Relaxed crystal structures

Ba4Ge (Pm-3m), relaxed in r2SCAN:
{"group": "Pm-3m", "cell": {"a": 6.65}, "sites": [["Ba", "1a", 0, 0, 0], ["Ba", "3c", 0, 0.5, 0.5], ["Ge", "1b", 0.5, 0.5, 0.5]]}

Ba2Ge (I4/mcm), relaxed in r2SCAN:
{"group": "I4/mcm", "cell": {"a": 8.069, "c": 7.84}, "sites": [["Ba", "8h", 0.2163, 0.7163, 0], ["Ge", "4a", 0, 0, 0.25]]}

K2Ge (I4/mcm), no spin, relaxed in r2SCAN:
{"group": "I4/mcm", "cell": {"a": 9.299, "c": 5.296}, "sites": [["K", "8h", 0.1693, 0.6693, 0], ["Ge", "4a", 0, 0, 0.25]]}
